Relaxed point defects in CdSe (P63mc)

Each is one defect in a periodic cell, named by the atoms that it adds and removes. Nearby atoms may have rearranged, and its site needn't be the most stable one. Unless it was free, the lattice is the bulk crystal's, which may come from another functional.

One Se vacancy (Cd24Se23, charge +2), relaxed in r2SCAN:
47
Lattice="8.6817 0 -7.0739 -4.3409 7.5186 -7.0739 4.3409 7.5186 7.0739" pbc="T T T"
Cd 4.351 4.991 -10.537
Cd 1.631 8.465 -10.411
Se 4.322 5.021 -7.913
Se 2.152 8.746 -7.908
Se 6.525 8.769 -7.915
Cd 6.48 6.249 -7.068
Cd 4.334 10.026 -7.142
Cd 6.532 13.771 -7.067
Cd 2.147 6.229 -7.022
Cd 8.704 10.022 -7.023
Se 4.324 2.562 -4.461
Se -2.196 6.223 -4.457
Se 4.339 10.036 -4.497
Se 2.178 6.286 -4.384
Se 6.449 6.296 -4.423
Se 8.659 10.029 -4.387
Se 0.051 10.081 -4.42
Se 6.536 13.729 -4.422
Cd 0.012 5.025 -3.58
Cd 4.318 5.029 -3.469
Cd 2.226 8.797 -3.541
Cd 6.462 8.817 -3.539
Cd 4.34 12.483 -3.54
Cd 0.033 12.555 -3.457
Cd 8.683 5.638 -3.346
Cd -1.621 8.464 -3.343
Se 2.229 1.22 -0.902
Se -0.009 5.071 -0.892
Se 10.787 8.735 -0.909
Se 2.162 8.79 -0.887
Se 6.48 8.763 -0.886
Se 4.35 12.515 -0.887
Se 4.352 5.014 -0.846
Se 8.669 5.035 -0.84
Se -0.009 12.513 -0.836
Cd -0.006 2.496 -0.737
Cd 2.193 6.291 -0.054
Cd 8.634 10.029 -0.051
Cd 4.339 2.534 0.009
Cd 6.487 6.291 0.044
Cd 4.328 10.021 0.009
Cd 2.178 13.745 -0.047
Se 2.232 6.252 2.611
Se 6.528 6.253 2.682
Se 4.34 10.024 2.688
Cd 2.148 8.765 3.476
Cd 6.525 8.76 3.483

One Se vacancy (Cd24Se23, charge -2), relaxed in r2SCAN:
47
Lattice="8.6817 0 -7.0739 -4.3409 7.5186 -7.0739 4.3409 7.5186 7.0739" pbc="T T T"
Cd 6.053 8.876 -11.224
Se 6.453 8.789 -8.268
Se 4.342 5.001 -8
Se 2.257 8.779 -8.017
Cd 6.542 6.327 -7.198
Cd 8.573 9.98 -7.165
Cd 4.416 2.503 -7.061
Cd -2.111 6.231 -7.062
Cd 2.193 6.293 -7.084
Cd 0.085 10.014 -7.121
Cd 4.406 10.017 -7.051
Cd 6.523 13.857 -6.974
Cd 8.879 2.173 -6.396
Se 6.456 6.374 -4.51
Se 8.691 10.022 -4.459
Se 4.416 2.533 -4.41
Se -2.108 6.19 -4.39
Se 2.067 6.276 -4.395
Se -0.092 10.012 -4.444
Se 4.308 10.122 -4.378
Se 6.588 14.135 -4.322
Cd 2.253 1.242 -3.572
Cd 7.062 2.037 -3.612
Cd 4.313 5.074 -3.62
Cd 8.627 12.579 -3.624
Cd 4.46 12.691 -3.598
Cd 8.272 4.547 -3.514
Cd 10.824 8.652 -3.491
Cd 2.102 8.814 -3.537
Cd 6.49 8.825 -3.543
Cd -0.013 4.878 -3.367
Se 2.256 1.209 -0.93
Se 4.314 5.039 -0.91
Se 2.139 8.715 -0.853
Se 6.552 8.759 -0.868
Se -0.004 12.541 -0.858
Se 4.389 12.489 -0.911
Se 8.737 5.041 -0.821
Se 11.005 8.844 -0.808
Se -0.023 4.764 -0.691
Cd 6.523 6.223 0.006
Cd 4.343 9.985 -0.002
Cd 2.088 6.184 0.088
Se 6.47 6.231 2.674
Se 4.336 9.925 2.666
Se 1.928 6.109 2.761
Cd 4.228 5.004 3.526

One Se vacancy (Cd24Se23, charge -1, atomic moments summing to 0.5 μB), relaxed in r2SCAN:
47
Lattice="8.6817 0 -7.0739 -4.3409 7.5186 -7.0739 4.3409 7.5186 7.0739" pbc="T T T"
Cd 6.077 8.905 -11.023
Se 6.446 8.788 -8.211
Se 2.255 8.807 -8.102
Se 4.331 4.989 -7.989
Cd 6.52 6.301 -7.185
Cd 8.594 9.988 -7.15
Cd 2.19 6.318 -7.125
Cd 4.389 2.499 -7.017
Cd -2.137 6.242 -7.048
Cd 4.374 10.007 -7.027
Cd 8.786 2.316 -6.432
Se 6.484 6.295 -4.495
Se -0.124 10.013 -4.461
Se 8.681 9.999 -4.451
Se 4.483 2.496 -4.358
Se -2.152 6.248 -4.375
Se 2.082 6.275 -4.429
Se 4.302 10.088 -4.369
Se 6.576 14.063 -4.373
Cd 7.116 1.812 -3.733
Cd 8.441 4.622 -3.594
Cd 4.303 5.047 -3.608
Cd 8.625 12.544 -3.609
Cd 4.434 12.659 -3.578
Cd 2.247 1.264 -3.493
Cd 10.837 8.694 -3.478
Cd 2.075 8.796 -3.54
Cd 6.49 8.775 -3.538
Cd -0.021 4.923 -3.408
Se 4.319 5.043 -0.91
Se 8.706 4.995 -0.893
Se 2.142 8.731 -0.862
Se 6.544 8.768 -0.864
Se 0 12.533 -0.875
Se 4.367 12.516 -0.898
Se 2.179 1.26 -0.821
Se 10.974 8.833 -0.785
Se -0.017 4.8 -0.71
Cd 4.425 2.506 -0.069
Cd 6.526 6.237 -0.009
Cd 10.848 6.296 0.04
Cd 4.341 10.002 0
Cd 2.109 6.211 0.063
Se 1.995 6.138 2.739
Se 6.493 6.269 2.669
Se 4.353 9.951 2.678
Cd 4.284 5.004 3.516

One interstitial Se atom (Cd24Se25, charge -2), loosely relaxed in r2SCAN:
49
Lattice="8.6817 0 -7.0739 -4.3409 7.5186 -7.0739 4.3409 7.5186 7.0739" pbc="T T T"
Se 4.313 7.491 -12.554
Cd 4.321 5.254 -10.758
Cd 2.373 8.665 -10.759
Cd 6.344 8.656 -10.734
Se 4.327 5.071 -8.022
Se 6.475 8.726 -8.002
Se 2.237 8.757 -8.026
Cd 4.32 2.581 -7.131
Cd 2.122 6.249 -7.142
Cd 6.547 6.227 -7.119
Cd 0.081 10.004 -7.137
Cd 8.636 9.978 -7.122
Cd 4.356 10.064 -7.114
Cd 8.713 2.342 -6.84
Cd -2.316 6.314 -6.826
Cd 6.605 13.866 -6.811
Se 4.473 2.48 -4.466
Se 2.317 6.188 -4.453
Se -0.076 9.936 -4.472
Se 8.651 10.163 -4.458
Se 6.549 6.408 -4.433
Se 4.214 9.956 -4.43
Se 8.723 2.959 -4.142
Se -1.764 6.045 -4.129
Se 6.073 13.558 -4.107
Cd 2.331 1.188 -3.553
Cd 4.501 4.979 -3.565
Cd 2.072 8.667 -3.562
Cd 6.485 8.91 -3.56
Cd 10.84 8.967 -3.54
Cd -0.142 12.425 -3.548
Cd 0.342 4.827 -3.328
Cd 8.746 5.392 -3.343
Cd 3.961 12.348 -3.313
Se 2.276 1.264 -0.938
Se 4.391 5.022 -0.896
Se 2.152 8.721 -0.892
Se 6.477 8.804 -0.887
Se 10.782 8.844 -0.937
Se -0.039 12.437 -0.942
Se 0.07 4.876 -0.7
Se 8.758 5.126 -0.713
Se 4.183 12.525 -0.687
Cd 2.198 6.232 0.034
Cd 6.53 6.296 0.034
Cd 4.299 10.003 0.044
Se 6.344 6.218 2.668
Se 2.226 6.454 2.664
Se 4.471 9.937 2.679

One interstitial Se atom (Cd24Se25, charge -1, atomic moments summing to 0.7 μB), loosely relaxed in r2SCAN:
49
Lattice="8.6817 0 -7.0739 -4.3409 7.5186 -7.0739 4.3409 7.5186 7.0739" pbc="T T T"
Se 4.497 7.524 -12.519
Cd 4.29 5.15 -10.666
Cd 2.316 8.705 -10.672
Cd 6.373 8.748 -10.691
Se 4.323 5.045 -7.973
Se 6.481 8.75 -7.992
Se 2.237 8.765 -7.976
Cd 4.348 2.546 -7.111
Cd 2.136 6.262 -7.1
Cd 6.525 6.252 -7.111
Cd 0.079 10.027 -7.119
Cd 8.651 9.969 -7.087
Cd 4.363 10.083 -7.096
Cd -2.24 6.301 -6.964
Cd 8.762 2.402 -6.916
Cd 6.669 13.85 -6.832
Se 4.454 2.499 -4.452
Se -0.068 9.962 -4.457
Se 2.232 6.212 -4.422
Se 6.471 6.417 -4.438
Se 4.232 9.976 -4.42
Se 8.67 10.107 -4.421
Se 8.643 2.924 -4.202
Se -1.889 6.068 -4.19
Se 6.16 13.619 -4.159
Cd 4.421 4.992 -3.549
Cd 2.083 8.705 -3.536
Cd 6.478 8.9 -3.529
Cd 10.84 8.854 -3.52
Cd 0.263 4.783 -3.406
Cd 8.628 5.368 -3.357
Cd 4.029 12.39 -3.368
Se 2.294 1.281 -0.967
Se 4.384 5.031 -0.887
Se 2.153 8.722 -0.877
Se 6.503 8.793 -0.87
Se 10.845 8.807 -0.882
Se -0.009 12.436 -0.921
Se 0.029 4.919 -0.777
Se 8.782 5.124 -0.733
Se 4.249 12.508 -0.735
Cd 2.182 6.224 0.015
Cd 6.546 6.278 0.024
Cd 4.31 9.987 0.027
Se 6.363 6.22 2.664
Se 2.158 6.365 2.661
Se 4.429 9.897 2.666
Cd 4.21 4.938 3.533
Cd 6.666 8.712 3.492

Cd in place of one Se atom (Cd25Se23, charge +4), relaxed in r2SCAN:
48
Lattice="8.6817 0 -7.0739 -4.3409 7.5186 -7.0739 4.3409 7.5186 7.0739" pbc="T T T"
Cd 1.571 8.416 -10.577
Cd 4.323 10.013 -9.235
Se 4.32 4.993 -7.97
Se 2.273 8.814 -8.004
Se 6.4 8.828 -8.018
Cd 6.474 6.195 -7.16
Cd 2.203 6.212 -7.054
Cd 8.67 10.075 -7.059
Cd 4.357 10 -6.417
Se 4.319 2.61 -4.469
Se -2.222 6.2 -4.467
Se 6.418 6.348 -4.509
Se 0.112 10.094 -4.506
Se 6.528 13.687 -4.513
Se 2.178 6.322 -4.437
Se 8.641 10.013 -4.442
Se 4.343 10.048 -3.949
Cd 0.026 5.026 -3.643
Cd 4.309 5.08 -3.511
Cd 8.67 5.733 -3.497
Cd -1.545 8.446 -3.51
Cd 8.672 12.474 -3.507
Cd 0.08 12.553 -3.495
Cd 2.114 8.724 -3.407
Cd 6.593 8.763 -3.405
Cd 4.339 12.642 -3.423
Se 2.242 1.216 -0.964
Se -0.01 5.071 -0.955
Se 10.775 8.722 -0.977
Se 8.665 4.88 -0.943
Se 4.33 5.028 -0.901
Se 0.013 12.522 -0.889
Cd -0.009 2.485 -0.82
Se 6.517 8.722 -0.796
Se 2.108 8.771 -0.797
Se 4.363 12.556 -0.809
Cd 4.307 2.565 -0.08
Cd 10.904 6.257 -0.094
Cd 6.454 6.234 0.013
Cd 2.164 6.256 -0.046
Cd 4.325 10.013 -0.014
Cd 8.674 10.017 -0.048
Cd 2.167 13.779 -0.047
Se 2.273 6.241 2.606
Se 6.553 6.253 2.631
Se 4.343 10.031 2.658
Cd 2.155 8.778 3.406
Cd 6.519 8.766 3.421

Cd in place of one Se atom (Cd25Se23, charge -2), relaxed in r2SCAN:
48
Lattice="8.6817 0 -7.0739 -4.3409 7.5186 -7.0739 4.3409 7.5186 7.0739" pbc="T T T"
Cd 4.389 5.147 -10.546
Se 2.18 8.783 -8.289
Se 4.336 5.036 -7.884
Se 6.596 8.657 -7.837
Cd 4.305 9.92 -7.201
Cd 2.164 6.403 -7.124
Cd 0.096 9.94 -7.117
Cd 6.593 6.159 -6.97
Cd -2.146 6.288 -7.024
Cd 8.678 10.036 -7.016
Cd 6.513 13.732 -6.965
Cd 8.263 2.171 -6.727
Se 0.31 10.051 -4.454
Se 4.392 10.074 -4.49
Cd 6.591 1.587 -4.381
Se 4.133 2.569 -4.413
Se -2.041 6.19 -4.362
Se 2.134 6.299 -4.422
Se 8.7 10.151 -4.37
Se 6.487 6.321 -4.325
Se 6.536 13.892 -4.323
Cd 9.106 2.648 -4.106
Cd 6.532 8.844 -3.593
Cd 4.362 12.56 -3.577
Cd 4.311 5.066 -3.521
Cd -1.826 8.733 -3.494
Cd 0.058 4.93 -3.402
Cd 2.362 8.761 -3.447
Cd 2.124 1.231 -3.3
Cd 8.587 5.08 -3.235
Se 10.572 8.626 -1.024
Se 6.401 8.746 -0.915
Se 4.347 12.545 -0.886
Se 4.296 4.985 -0.849
Se 2.153 8.703 -0.796
Se 0.006 12.535 -0.845
Se 2.049 1.316 -0.667
Se -0.018 4.74 -0.737
Se 8.602 5.038 -0.579
Cd 8.527 10.026 -0.008
Cd 4.306 10.053 0.025
Cd 2.087 6.154 0.071
Cd 6.395 6.301 0.13
Se 2.121 6.276 2.711
Se 4.394 10.002 2.675
Se 6.475 6.303 2.78
Cd 2.176 8.802 3.429
Cd 4.284 4.99 3.55

Cd in place of one Se atom (Cd25Se23, charge -4), relaxed in r2SCAN:
48
Lattice="8.6817 0 -7.0739 -4.3409 7.5186 -7.0739 4.3409 7.5186 7.0739" pbc="T T T"
Cd 4.389 5.176 -10.565
Cd 4.25 9.77 -10.62
Se 1.925 8.678 -7.959
Se 4.318 5.012 -7.898
Se 6.699 8.67 -7.577
Cd 4.288 9.931 -7.484
Cd 2.119 6.262 -7.011
Cd -2.211 6.369 -6.997
Cd -0.17 9.923 -6.994
Cd 6.575 6.119 -6.95
Cd 8.455 2.735 -6.275
Se 4.373 10.006 -4.67
Se 4.028 2.506 -4.463
Se 6.415 13.571 -4.462
Se 2.27 6.237 -4.354
Se 0.195 10.101 -4.356
Se 6.66 6.171 -4.308
Se -2.155 6.485 -4.343
Se 8.714 10.14 -4.303
Cd 9.127 4.804 -4.211
Cd 6.253 1.156 -3.853
Cd 6.494 8.743 -3.697
Cd -0.033 5.133 -3.575
Cd 2.331 8.771 -3.591
Cd 4.468 4.936 -3.495
Cd 4.282 12.383 -3.495
Cd 10.855 8.919 -3.351
Cd 1.998 1.263 -3.297
Cd -1.943 9.038 -3.201
Se 8.651 4.974 -1.195
Se 6.438 8.722 -0.987
Se 0.023 4.97 -0.946
Se 2.213 8.784 -0.921
Se 4.364 4.945 -0.829
Se 4.262 12.512 -0.829
Se -0.006 12.561 -0.847
Se 1.847 1.371 -0.658
Se 10.874 8.79 -0.732
Cd 10.691 6.186 -0.059
Cd 2.171 6.251 -0.072
Cd 8.592 9.954 -0.054
Cd 6.62 6.193 -0.025
Cd 4.362 9.996 0.053
Cd 0.134 10.087 0.12
Se 2.438 6.537 2.578
Se 6.604 6.347 2.666
Se 4.3 10.118 2.686
Cd 4.45 5.092 3.555

Cd in place of one Se atom (Cd25Se23, charge +3, atomic moments summing to 0.5 μB), relaxed in r2SCAN:
48
Lattice="8.6817 0 -7.0739 -4.3409 7.5186 -7.0739 4.3409 7.5186 7.0739" pbc="T T T"
Cd 1.812 8.561 -10.579
Cd 4.324 10.017 -9.586
Se 4.321 5.005 -7.958
Se 6.404 8.825 -7.957
Se 2.265 8.814 -7.943
Cd 2.19 6.237 -7.05
Cd 6.469 6.231 -7.128
Cd 8.662 10.05 -7.056
Cd 4.337 10.016 -6.605
Se 4.344 2.579 -4.455
Se -2.212 6.223 -4.452
Se 6.455 6.314 -4.473
Se 0.06 10.072 -4.469
Se 6.53 13.736 -4.473
Se 2.18 6.306 -4.422
Se 8.648 10.021 -4.427
Se 4.339 10.05 -4.094
Cd 0.02 5.032 -3.615
Cd 4.321 5.058 -3.516
Cd 8.672 5.487 -3.491
Cd -1.751 8.547 -3.492
Cd 0.055 12.543 -3.496
Cd 8.673 12.495 -3.507
Cd 2.128 8.742 -3.44
Cd 6.563 8.767 -3.439
Cd 4.342 12.621 -3.447
Se 2.242 1.22 -0.935
Se 8.672 4.894 -0.88
Se 4.338 5.02 -0.893
Se -0.015 5.072 -0.927
Se 10.783 8.723 -0.947
Se 0.004 12.518 -0.877
Cd -0.006 2.49 -0.769
Se 6.51 8.735 -0.814
Se 2.122 8.775 -0.814
Se 4.359 12.547 -0.82
Cd 4.336 2.549 -0.05
Cd 10.885 6.247 -0.056
Cd 6.476 6.241 0.011
Cd 2.176 6.26 -0.04
Cd 4.327 10.015 0
Cd 8.667 10.028 -0.038
Cd 2.165 13.769 -0.036
Se 2.24 6.232 2.617
Se 6.536 6.248 2.642
Se 4.347 10.021 2.681
Cd 2.142 8.762 3.436
Cd 6.541 8.755 3.45

Cd in place of one Se atom (Cd25Se23, charge -1, atomic moments summing to 0.5 μB), relaxed in r2SCAN:
48
Lattice="8.6817 0 -7.0739 -4.3409 7.5186 -7.0739 4.3409 7.5186 7.0739" pbc="T T T"
Cd 4.405 5.118 -10.526
Se 2.166 8.771 -8.295
Se 4.33 5.028 -7.87
Se 6.551 8.682 -7.774
Cd 2.158 6.4 -7.118
Cd 0.073 9.932 -7.146
Cd 4.237 9.905 -7.134
Cd 6.58 6.157 -6.973
Cd -2.16 6.31 -7.014
Cd 8.678 10.042 -7.008
Cd 6.496 13.688 -6.99
Cd 8.229 2.213 -6.784
Cd 6.611 1.424 -4.461
Se 0.245 10.048 -4.463
Se 4.382 10.051 -4.452
Se 4.201 2.526 -4.394
Se 2.168 6.281 -4.42
Se 8.68 10.135 -4.366
Se -2.079 6.287 -4.338
Se 6.562 6.262 -4.319
Se 6.527 13.792 -4.345
Cd 9.065 2.684 -4.12
Cd 6.528 8.795 -3.573
Cd 4.352 5.039 -3.53
Cd 2.314 8.75 -3.463
Cd 0.006 12.513 -3.513
Cd 4.334 12.54 -3.525
Cd 0.038 4.994 -3.421
Cd -1.822 8.785 -3.356
Cd 2.117 1.251 -3.321
Cd 8.794 5.213 -3.257
Se 10.544 8.601 -1.016
Se 4.302 4.975 -0.86
Se 6.387 8.751 -0.904
Se 4.329 12.551 -0.851
Se -0.03 4.76 -0.755
Se 2.129 8.707 -0.813
Se 0.013 12.532 -0.847
Se 2.014 1.331 -0.675
Se 8.592 4.999 -0.633
Cd 2.093 6.154 0.023
Cd 4.279 10.043 0.025
Cd 8.512 10.024 0.014
Cd 6.403 6.293 0.097
Se 2.241 6.343 2.664
Se 4.391 10.056 2.677
Se 6.504 6.318 2.751
Cd 2.184 8.858 3.448

Cd in place of one Se atom (Cd25Se23, charge -3, atomic moments summing to 0.5 μB), relaxed in r2SCAN:
48
Lattice="8.6817 0 -7.0739 -4.3409 7.5186 -7.0739 4.3409 7.5186 7.0739" pbc="T T T"
Cd 4.352 9.63 -10.813
Cd 4.392 5.163 -10.571
Se 2.006 8.737 -8.042
Se 4.332 5.021 -7.902
Se 6.682 8.723 -7.557
Cd 4.305 9.977 -7.375
Cd 2.148 6.314 -7.062
Cd -2.208 6.404 -7.004
Cd -0.121 9.931 -7.04
Cd 6.549 6.171 -6.934
Cd 8.331 2.874 -6.361
Se 4.369 9.995 -4.604
Se 6.402 13.502 -4.479
Se 4.073 2.481 -4.415
Se 2.255 6.23 -4.397
Se 0.19 10.063 -4.385
Se 6.62 6.196 -4.296
Se -2.117 6.405 -4.346
Se 8.723 10.126 -4.296
Cd 9.029 4.779 -4.1
Cd 6.301 1.087 -3.913
Cd 0.005 5.057 -3.585
Cd 2.315 8.743 -3.58
Cd 6.51 8.76 -3.649
Cd 4.434 4.944 -3.497
Cd 4.242 12.391 -3.485
Cd 10.842 8.869 -3.357
Cd 2.008 1.261 -3.276
Cd -1.883 8.935 -3.165
Se 8.647 4.977 -1.168
Se 0.014 5.056 -0.946
Se 6.448 8.742 -0.949
Se 2.206 8.808 -0.911
Se 0.011 12.578 -0.871
Se 4.354 4.968 -0.83
Se 4.277 12.555 -0.824
Se 10.849 8.785 -0.741
Se 1.86 1.413 -0.638
Cd 10.719 6.183 -0.068
Cd 6.597 6.212 -0.025
Cd 2.184 6.288 -0.043
Cd 4.357 10.031 0.043
Cd 8.598 9.98 -0.01
Cd 0.138 10.124 0.132
Se 2.37 6.477 2.606
Se 6.568 6.342 2.669
Se 4.298 10.06 2.683
Cd 4.414 5.05 3.524

One interstitial Cd atom (Cd49Se48, charge +2), relaxed in r2SCAN:
97
Lattice="0 0 14.1479 13.0226 7.5186 0 0 15.0372 0" pbc="T T T"
Cd 10.8 13.852 0
Cd 8.64 17.476 0
Cd 0.005 0.01 1.222
Se 4.374 2.533 2.641
Se 2.184 6.241 2.645
Se 6.525 6.293 2.646
Se 10.929 6.312 2.607
Se 13.018 9.948 2.609
Se 4.308 10.03 2.645
Se 8.639 10.05 2.643
Se 2.098 13.832 2.607
Se 6.493 13.818 2.648
Se 10.834 13.763 2.648
Se 8.708 17.548 2.649
Se 13.021 17.503 2.643
Cd 4.37 5.029 3.549
Cd 8.642 4.995 3.53
Cd 2.165 8.74 3.547
Cd 6.478 8.794 3.548
Cd 4.38 12.511 3.533
Cd 8.646 12.549 3.549
Cd 13.019 12.585 3.533
Cd 2.279 1.325 3.645
Cd 10.734 8.841 3.644
Cd 0.003 12.403 3.646
Cd 6.532 16.318 3.551
Cd 10.853 16.262 3.551
Se 4.347 5.006 6.188
Se 8.695 5.025 6.166
Se 2.157 8.77 6.187
Se 6.509 8.784 6.188
Se 4.322 12.543 6.168
Se 8.67 12.525 6.189
Se 13.019 12.516 6.169
Se 6.503 16.307 6.19
Se 10.86 16.29 6.19
Se 2.168 1.259 6.256
Se 10.844 8.775 6.256
Se 13.021 20.048 6.257
Cd 2.177 6.263 7.035
Cd 6.51 6.276 7.035
Cd 4.33 10.023 7.035
Cd 6.509 13.798 7.035
Cd 10.841 13.782 7.036
Cd 8.686 17.543 7.035
Cd 4.357 2.522 7.104
Cd 10.84 6.261 7.108
Cd -0.001 10.001 7.102
Cd 8.655 10.039 7.102
Cd 13.017 10.04 7.107
Cd 2.179 13.782 7.108
Se 2.179 6.28 9.687
Se 6.491 6.269 9.687
Se 4.342 10.01 9.688
Se 6.525 13.792 9.687
Se 10.836 13.799 9.688
Se 8.672 17.529 9.688
Se 4.324 2.501 9.758
Se 10.843 6.263 9.765
Se 8.685 10.021 9.755
Se 13.015 10.035 9.765
Se 2.174 13.783 9.766
Se 13.019 17.553 9.755
Cd 8.639 4.991 10.518
Cd 4.377 12.511 10.514
Cd 13.018 12.579 10.515
Cd 2.159 1.254 10.61
Cd 4.331 5.022 10.574
Cd 2.177 8.773 10.574
Cd 6.501 8.762 10.573
Cd 10.846 8.772 10.608
Cd 8.682 12.541 10.575
Cd 6.51 16.285 10.574
Cd 10.836 16.293 10.575
Cd 13.02 20.05 10.605
Se 8.52 4.923 13.195
Se 4.299 4.993 13.238
Se 6.538 8.747 13.238
Se 2.168 8.813 13.239
Se 4.498 12.441 13.192
Se 8.713 12.512 13.24
Se 13.015 12.721 13.192
Se 6.468 16.272 13.239
Se 10.842 16.335 13.24
Se 2.089 1.216 13.332
Se 10.907 8.734 13.325
Se 13.02 20.121 13.323
Cd 13.002 10.299 13.999
Cd 2.398 13.648 13.996
Cd 10.624 21.167 14
Cd 4.323 2.502 14.137
Cd 2.21 6.329 14.143
Cd 6.43 6.269 14.145
Cd 4.369 9.957 14.143
Cd 8.678 10.021 14.139
Cd 6.586 13.795 14.146
Cd 13.018 17.548 14.139

Se in place of one Cd atom (Cd47Se49, charge +2), relaxed in r2SCAN:
96
Lattice="0 0 14.1479 13.0226 7.5186 0 0 15.0372 0" pbc="T T T"
Se 0.009 2.505 0
Cd 4.408 2.575 0.043
Cd 2.256 6.288 0.047
Cd 6.53 6.279 0.021
Cd 4.341 10.026 0.004
Cd 8.624 10.09 0.047
Cd 2.142 13.696 0.05
Cd 6.495 13.795 0.02
Cd 10.767 13.801 0.042
Cd 8.684 17.544 0.001
Cd 13.02 17.523 0.02
Cd 10.878 21.221 0.041
Se 0.004 2.504 2.617
Se 4.356 2.524 2.673
Se 2.189 6.269 2.677
Se 6.517 6.269 2.668
Se 0 10.02 2.668
Se 4.341 10.025 2.656
Se 8.669 10.043 2.676
Se 2.164 13.767 2.678
Se 6.505 13.788 2.668
Se 10.833 13.788 2.672
Se 8.682 17.544 2.653
Se 10.86 21.284 2.671
Cd 10.774 8.726 3.535
Cd 13.019 12.621 3.539
Cd 2.257 16.245 3.544
Cd 4.363 5.027 3.577
Cd 2.175 8.792 3.56
Cd 6.492 8.766 3.559
Cd 4.356 12.516 3.561
Cd 8.659 12.547 3.575
Cd 6.531 16.285 3.56
Cd 10.846 16.31 3.558
Cd 8.669 20.037 3.557
Cd 13.021 20.024 3.576
Se 2.169 1.255 6.181
Se -0.001 5.01 6.177
Se 4.343 5.012 6.222
Se 8.683 5.012 6.207
Se 2.17 8.771 6.209
Se 6.51 8.775 6.208
Se 10.853 8.773 6.174
Se 4.339 12.531 6.21
Se 8.679 12.534 6.22
Se 6.509 16.294 6.209
Se 10.851 16.287 6.208
Se 13.021 20.049 6.221
Cd 13.021 10.025 7.02
Cd 2.174 6.269 7.066
Cd 6.519 6.271 7.076
Cd 10.848 6.262 7.069
Cd 4.339 10.025 7.083
Cd 8.677 10.026 7.065
Cd 2.173 13.779 7.069
Cd 6.505 13.79 7.078
Cd 10.849 13.787 7.071
Cd 4.345 17.544 7.075
Cd 8.683 17.543 7.078
Cd 13.021 17.538 7.076
Se 4.337 2.504 9.747
Se 2.171 6.268 9.739
Se 6.517 6.268 9.732
Se 10.852 6.27 9.741
Se -0.001 10.019 9.732
Se 4.34 10.026 9.743
Se 8.679 10.026 9.738
Se 13.019 10.025 9.692
Se 2.17 13.783 9.743
Se 6.507 13.787 9.734
Se 10.856 13.783 9.743
Se 8.68 17.544 9.738
Cd 2.158 1.253 10.512
Cd 0.004 5.005 10.514
Cd 10.851 8.779 10.513
Cd 4.351 5.019 10.576
Cd 8.676 5.009 10.597
Cd 2.17 8.781 10.603
Cd 6.503 8.767 10.599
Cd 4.347 12.528 10.601
Cd 8.672 12.539 10.578
Cd 6.517 16.287 10.598
Cd 10.849 16.299 10.594
Cd 13.02 20.036 10.578
Se 4.359 5.027 13.244
Se 0 12.509 13.245
Se 8.662 12.542 13.244
Se 2.107 1.287 13.29
Se -0.001 4.948 13.285
Se 8.695 5.031 13.263
Se 2.162 8.756 13.267
Se 6.536 8.778 13.265
Se 10.913 8.808 13.286
Se 4.324 12.551 13.266
Se 6.492 16.293 13.264
Se 10.859 16.265 13.261

One Cd vacancy (Cd47Se48, charge -2), relaxed in r2SCAN:
95
Lattice="0 0 14.1479 13.0226 7.5186 0 0 15.0372 0" pbc="T T T"
Se 0.004 2.507 2.42
Se 2.146 6.256 2.639
Se 10.848 6.296 2.639
Se 8.702 10.006 2.638
Se 2.175 13.811 2.641
Se 10.881 13.771 2.639
Se 4.318 17.523 2.64
Se 6.502 6.259 2.655
Se -0.001 10.035 2.656
Se 4.341 10.024 2.663
Se 6.521 13.777 2.656
Se 8.682 17.542 2.661
Cd 2.042 1.324 3.499
Cd 0.005 4.865 3.496
Cd 4.311 4.992 3.494
Cd 8.702 5.03 3.51
Cd 2.164 8.746 3.514
Cd 6.536 8.777 3.514
Cd 10.978 8.849 3.49
Cd 4.321 12.548 3.515
Cd 8.713 12.513 3.494
Cd 6.485 16.297 3.512
Cd 10.858 16.261 3.51
Cd 13.02 20.086 3.495
Se 2.163 1.255 6.182
Se 0 5.005 6.18
Se 4.335 5.007 6.179
Se 8.685 5.014 6.189
Se 2.168 8.765 6.192
Se 6.515 8.773 6.192
Se 10.86 8.774 6.176
Se 0 12.537 6.179
Se 4.337 12.532 6.193
Se 8.686 12.524 6.179
Se 6.506 16.29 6.191
Se 10.854 16.284 6.19
Cd -0.001 2.506 7.114
Cd 4.322 2.5 7.087
Cd 2.159 6.25 7.088
Cd 6.504 6.261 7.069
Cd 10.857 6.283 7.083
Cd 0 10.033 7.071
Cd 4.34 10.023 7.074
Cd 8.703 10.017 7.087
Cd 2.166 13.8 7.09
Cd 6.518 13.779 7.071
Cd 10.863 13.769 7.084
Cd 8.683 17.542 7.069
Se 0 2.505 9.744
Se 2.149 6.253 9.745
Se 6.501 6.258 9.734
Se 10.851 6.282 9.741
Se -0.001 10.034 9.736
Se 4.341 10.023 9.738
Se 8.701 10.01 9.744
Se 2.171 13.805 9.746
Se 6.52 13.775 9.736
Se 10.867 13.774 9.742
Se 4.326 17.532 9.744
Se 8.681 17.542 9.734
Cd 4.322 5.004 10.641
Cd 8.687 5.019 10.624
Cd 2.166 8.759 10.626
Cd 6.523 8.771 10.625
Cd 0.001 12.549 10.642
Cd 4.331 12.539 10.627
Cd 8.697 12.516 10.642
Cd 6.502 16.287 10.625
Cd 10.854 16.28 10.625
Cd 2.153 1.267 10.764
Cd 10.875 8.776 10.763
Cd 13.015 12.507 10.761
Se 4.314 4.995 13.29
Se 8.691 5.019 13.281
Se 2.165 8.752 13.282
Se 6.521 8.773 13.282
Se 13.019 12.29 13.349
Se 4.323 12.538 13.284
Se 8.699 12.515 13.29
Se 6.494 16.293 13.282
Se 10.852 16.269 13.281
Se 13.019 20.072 13.291
Se 1.962 1.37 13.351
Se 11.054 8.889 13.35
Cd 2.035 6.189 14.089
Cd 6.486 6.248 14.127
Cd 10.846 6.414 14.089
Cd 8.804 9.943 14.088
Cd 4.337 10.021 14.138
Cd 10.981 13.706 14.089
Cd 6.53 13.768 14.128
Cd 2.17 13.933 14.091
Cd 4.21 17.462 14.09
Cd 8.681 17.54 14.136
Cd 13.02 17.566 14.128
